Relaxed structures from a DFT study of CH3NHCH adsorbed on Ir(111)

They can include metastable forms and reference structures, such as a clean host or a free molecule. Learned potentials proposed many of the starting structures, and made any amorphous part.

A slab (C2H5Ir96N), relaxed in rev-vdW-DF2 with the first 64 atoms held:
104
Lattice="10.9144 0 0 -5.4572 9.4522 0 0 0 30" pbc="T T F"
Ir 1.364 0.788 6
Ir 4.093 0.788 6
Ir 6.822 0.788 6
Ir 9.55 0.788 6
Ir 0 3.151 6
Ir 2.729 3.151 6
Ir 5.457 3.151 6
Ir 8.186 3.151 6
Ir -1.364 5.514 6
Ir 1.364 5.514 6
Ir 4.093 5.514 6
Ir 6.822 5.514 6
Ir -2.729 7.877 6
Ir 0 7.877 6
Ir 2.729 7.877 6
Ir 5.457 7.877 6
Ir 0 0 8.228
Ir 2.729 0 8.228
Ir 5.457 0 8.228
Ir 8.186 0 8.228
Ir -1.364 2.363 8.228
Ir 1.364 2.363 8.228
Ir 4.093 2.363 8.228
Ir 6.822 2.363 8.228
Ir -2.729 4.726 8.228
Ir 0 4.726 8.228
Ir 2.729 4.726 8.228
Ir 5.457 4.726 8.228
Ir -4.093 7.089 8.228
Ir -1.364 7.089 8.228
Ir 1.364 7.089 8.228
Ir 4.093 7.089 8.228
Ir 0 1.575 10.456
Ir 2.729 1.575 10.456
Ir 5.457 1.575 10.456
Ir 8.186 1.575 10.456
Ir -1.364 3.938 10.456
Ir 1.364 3.938 10.456
Ir 4.093 3.938 10.456
Ir 6.822 3.938 10.456
Ir -2.729 6.301 10.456
Ir 0 6.301 10.456
Ir 2.729 6.301 10.456
Ir 5.457 6.301 10.456
Ir -4.093 8.665 10.456
Ir -1.364 8.665 10.456
Ir 1.364 8.665 10.456
Ir 4.093 8.665 10.456
Ir 1.364 0.788 12.684
Ir 4.093 0.788 12.684
Ir 6.822 0.788 12.684
Ir 9.55 0.788 12.684
Ir 0 3.151 12.684
Ir 2.729 3.151 12.684
Ir 5.457 3.151 12.684
Ir 8.186 3.151 12.684
Ir -1.364 5.514 12.684
Ir 1.364 5.514 12.684
Ir 4.093 5.514 12.684
Ir 6.822 5.514 12.684
Ir -2.729 7.877 12.684
Ir 0 7.877 12.684
Ir 2.729 7.877 12.684
Ir 5.457 7.877 12.684
Ir 6.839 2.348 14.921
Ir 9.546 2.348 14.924
Ir 1.363 2.353 14.893
Ir 4.102 2.354 14.898
Ir -2.723 4.721 14.896
Ir 0.004 4.723 14.9
Ir 2.732 4.728 14.893
Ir 5.461 4.723 14.905
Ir -4.09 7.088 14.898
Ir -1.354 7.089 14.9
Ir 1.377 7.095 14.909
Ir 4.096 7.094 14.901
Ir -2.727 9.444 14.912
Ir 0.014 9.45 14.899
Ir 2.732 9.442 14.9
Ir 5.449 9.444 14.901
Ir 0.037 1.573 17.075
Ir 2.738 1.567 17.081
Ir 5.441 1.575 17.073
Ir 8.187 1.62 17.136
Ir 1.378 3.922 17.08
Ir 4.101 3.924 17.08
Ir -1.34 3.952 17.084
Ir 6.825 3.957 17.079
Ir 2.743 6.247 17.067
Ir -2.714 6.298 17.082
Ir 0.006 6.292 17.085
Ir 5.474 6.289 17.088
Ir -1.337 8.65 17.082
Ir -4.093 8.655 17.085
Ir 1.376 8.645 17.198
Ir 4.114 8.633 17.193
C 2.758 8.927 18.722
N 8.25 0.893 19.143
H 9.186 1.124 19.501
H 2.735 8.225 19.573
H 6.233 1.088 19.717
C 7.227 1.307 20.129
H 7.32 2.385 20.306
H 7.372 0.748 21.068

A slab (C2H5Ir96N), relaxed in rev-vdW-DF2 with the first 64 atoms held:
104
Lattice="10.9144 0 0 -5.4572 9.4522 0 0 0 30" pbc="T T F"
Ir 1.364 0.788 6
Ir 4.093 0.788 6
Ir 6.822 0.788 6
Ir 9.55 0.788 6
Ir 0 3.151 6
Ir 2.729 3.151 6
Ir 5.457 3.151 6
Ir 8.186 3.151 6
Ir -1.364 5.514 6
Ir 1.364 5.514 6
Ir 4.093 5.514 6
Ir 6.822 5.514 6
Ir -2.729 7.877 6
Ir 0 7.877 6
Ir 2.729 7.877 6
Ir 5.457 7.877 6
Ir 0 0 8.228
Ir 2.729 0 8.228
Ir 5.457 0 8.228
Ir 8.186 0 8.228
Ir -1.364 2.363 8.228
Ir 1.364 2.363 8.228
Ir 4.093 2.363 8.228
Ir 6.822 2.363 8.228
Ir -2.729 4.726 8.228
Ir 0 4.726 8.228
Ir 2.729 4.726 8.228
Ir 5.457 4.726 8.228
Ir -4.093 7.089 8.228
Ir -1.364 7.089 8.228
Ir 1.364 7.089 8.228
Ir 4.093 7.089 8.228
Ir 0 1.575 10.456
Ir 2.729 1.575 10.456
Ir 5.457 1.575 10.456
Ir 8.186 1.575 10.456
Ir -1.364 3.938 10.456
Ir 1.364 3.938 10.456
Ir 4.093 3.938 10.456
Ir 6.822 3.938 10.456
Ir -2.729 6.301 10.456
Ir 0 6.301 10.456
Ir 2.729 6.301 10.456
Ir 5.457 6.301 10.456
Ir -4.093 8.665 10.456
Ir -1.364 8.665 10.456
Ir 1.364 8.665 10.456
Ir 4.093 8.665 10.456
Ir 1.364 0.788 12.684
Ir 4.093 0.788 12.684
Ir 6.822 0.788 12.684
Ir 9.55 0.788 12.684
Ir 0 3.151 12.684
Ir 2.729 3.151 12.684
Ir 5.457 3.151 12.684
Ir 8.186 3.151 12.684
Ir -1.364 5.514 12.684
Ir 1.364 5.514 12.684
Ir 4.093 5.514 12.684
Ir 6.822 5.514 12.684
Ir -2.729 7.877 12.684
Ir 0 7.877 12.684
Ir 2.729 7.877 12.684
Ir 5.457 7.877 12.684
Ir 0.011 0.001 14.898
Ir 2.734 0.013 14.919
Ir 5.456 0.001 14.898
Ir -1.354 2.36 14.905
Ir 1.38 2.354 14.915
Ir 4.084 2.351 14.916
Ir 6.819 2.358 14.905
Ir -2.725 4.723 14.901
Ir 0.005 4.72 14.903
Ir 2.734 4.715 14.9
Ir 5.46 4.717 14.901
Ir -4.085 7.09 14.899
Ir -1.362 7.09 14.902
Ir 1.368 7.086 14.9
Ir 4.098 7.086 14.899
Ir 2.733 9.449 14.9
Ir -0.005 1.564 17.081
Ir 5.488 1.565 17.082
Ir 8.199 1.566 17.083
Ir -1.355 3.932 17.084
Ir 1.372 3.948 17.08
Ir 4.107 3.947 17.077
Ir 6.835 3.931 17.082
Ir -2.716 6.291 17.085
Ir 0.014 6.291 17.084
Ir 2.742 6.296 17.081
Ir 5.47 6.291 17.087
Ir -4.096 8.641 17.075
Ir -1.337 8.636 17.077
Ir 1.377 8.656 17.084
Ir 4.103 8.654 17.081
Ir 2.741 1.567 17.283
C 2.748 1.551 19.233
H -2.809 9.032 19.565
H 2.797 2.499 19.79
N 2.697 0.499 20.025
C 2.692 0.524 21.48
H 2.759 1.563 21.822
H 1.764 0.075 21.862
H -1.908 9.409 21.869
